Relaxed surfaces of In2Se (P-3m1)

Miller indices refer to the conventional cell with roughly a = 4.3 Å, c = 5.5 Å. A slab's termination, or an adsorbate's site, needn't be the most stable one. Unless it was free, the lattice is the bulk crystal's, which may come from another functional.

A (12-31) slab (40 In and 20 Se atoms), relaxed in r2SCAN+rVV10:
60
Lattice="8.9785 0 0 1.1155 13.6675 0 0 0 27.4255" pbc="T T F"
In 6.76 10.949 7.225
In 1.11 11.423 7.208
Se 3.914 11.008 7.321
In 0.088 0.963 8.055
In 3.429 1.914 8.398
Se 6.298 1.449 8.598
In 3.82 8.547 8.625
Se 6.804 8.412 8.663
In 9.64 8.461 8.692
In 3.502 5.318 9.17
In 4.066 12.504 9.597
Se 0.615 5.781 9.798
In 7.186 12.658 9.816
In 6.681 5.838 9.99
Se 1.084 12.397 10.011
In 0.564 2.926 10.57
In 6.414 2.803 10.979
In 6.9 9.736 11.099
Se 3.441 2.888 11.162
Se 3.967 9.988 11.154
In 1.07 9.91 11.361
In 3.934 7.082 12.093
Se 6.114 0.112 12.422
In 0.099 0.266 12.376
In 3.233 0.343 12.388
In 0.791 6.908 12.356
Se 6.855 7.159 12.629
In 3.446 4.35 13.613
Se 0.541 4.25 13.657
In 6.594 4.417 13.656
In 4.058 11.167 13.769
In 7.206 11.234 13.813
Se 1.133 11.334 13.768
Se 3.797 8.425 14.797
In 6.303 1.573 15.038
In 0.459 1.651 15.049
Se 3.423 1.805 15.004
In 0.882 8.676 15.07
In 6.717 8.502 15.332
In 0.603 5.674 16.064
Se 6.684 5.597 16.272
In 3.751 5.848 16.326
Se 7.211 12.696 16.264
In 4.237 12.781 16.446
In 1.109 12.658 16.856
Se 0.589 3.187 17.415
In 3.97 9.746 17.436
In 3.465 2.926 17.61
Se 1.059 9.803 17.627
In 6.586 3.08 17.828
In 7.15 10.266 18.256
In 1.012 7.123 18.733
Se 3.238 0.468 18.828
In 6.832 7.038 18.801
Se 3.848 7.172 18.763
In 6.107 0.002 19.028
In 0.47 0.954 19.37
Se 6.738 4.576 20.105
In 0.563 4.161 20.218
In 3.891 4.635 20.2

A (12-31) slab (56 In and 28 Se atoms), relaxed in r2SCAN+rVV10:
84
Lattice="8.9785 0 0 1.1155 13.6675 0 0 0 32.6392" pbc="T T F"
In 1.153 11.552 7.185
In 6.795 10.993 7.256
Se 3.953 11.025 7.364
In 0.139 1.094 8.224
In 3.432 2.041 8.447
Se 6.284 1.483 8.617
Se 6.836 8.43 8.589
In 0.713 8.474 8.595
In 3.871 8.522 8.579
In 3.538 5.301 9.125
In 4.081 12.585 9.596
Se 0.708 5.815 9.79
In 6.775 5.781 9.799
In 7.204 12.697 9.831
Se 1.103 12.386 10.025
In 0.575 3.034 10.82
In 6.415 2.84 10.981
In 6.936 9.746 11.044
Se 3.467 2.895 11.24
Se 4.007 9.894 11.198
In 1.102 9.851 11.284
In 3.97 7.04 11.895
In 0.143 0.252 12.385
In 3.253 0.327 12.434
In 0.856 6.925 12.359
Se 6.188 0.207 12.456
Se 6.859 7.082 12.459
Se 0.562 4.274 13.61
In 3.492 4.378 13.643
In 6.632 4.452 13.653
Se 1.133 11.243 13.75
In 4.087 11.147 13.773
In 7.193 11.309 13.775
In 6.282 1.622 15.003
In 0.45 1.749 15.04
Se 3.382 1.749 15.049
In 6.861 8.438 14.989
Se 3.942 8.501 14.999
In 1.025 8.612 15.091
In 0.678 5.682 16.221
Se 6.751 5.802 16.278
In 3.823 5.921 16.265
In 1.215 12.58 16.374
Se 7.265 12.698 16.362
In 4.36 12.819 16.419
In 4.013 9.889 17.548
Se 0.541 3.085 17.59
In 3.473 3.085 17.599
In 6.619 3.211 17.636
Se 1.096 10 17.641
In 7.156 10.063 17.65
In 6.823 7.192 18.864
Se 3.904 7.258 18.889
In 0.951 7.354 18.866
In 6.268 0.382 18.986
In 0.431 0.456 18.997
Se 3.36 0.559 19.029
In 0.669 4.506 20.205
Se 6.713 4.626 20.183
Se 7.158 11.419 20.181
In 3.779 4.581 20.254
In 4.182 11.576 20.28
In 1.068 11.461 20.745
Se 0.455 1.938 21.399
Se 1.031 8.606 21.441
In 3.936 8.65 21.355
In 7.081 8.755 21.595
In 6.486 1.993 21.658
In 3.347 1.799 21.82
Se 3.935 6.114 22.614
In 6.813 5.803 22.809
Se 4.33 12.686 22.849
In 7.242 12.72 22.84
In 0.957 5.916 23.044
In 1.5 13.2 23.515
Se 6.617 3.35 24.022
In 4.325 10.027 24.044
In 1.167 9.979 24.06
Se 7.18 10.071 24.051
In 0.49 2.792 24.192
In 3.783 3.739 24.415
Se 1.085 7.476 25.275
In 7.221 7.508 25.383
In 3.885 6.948 25.454
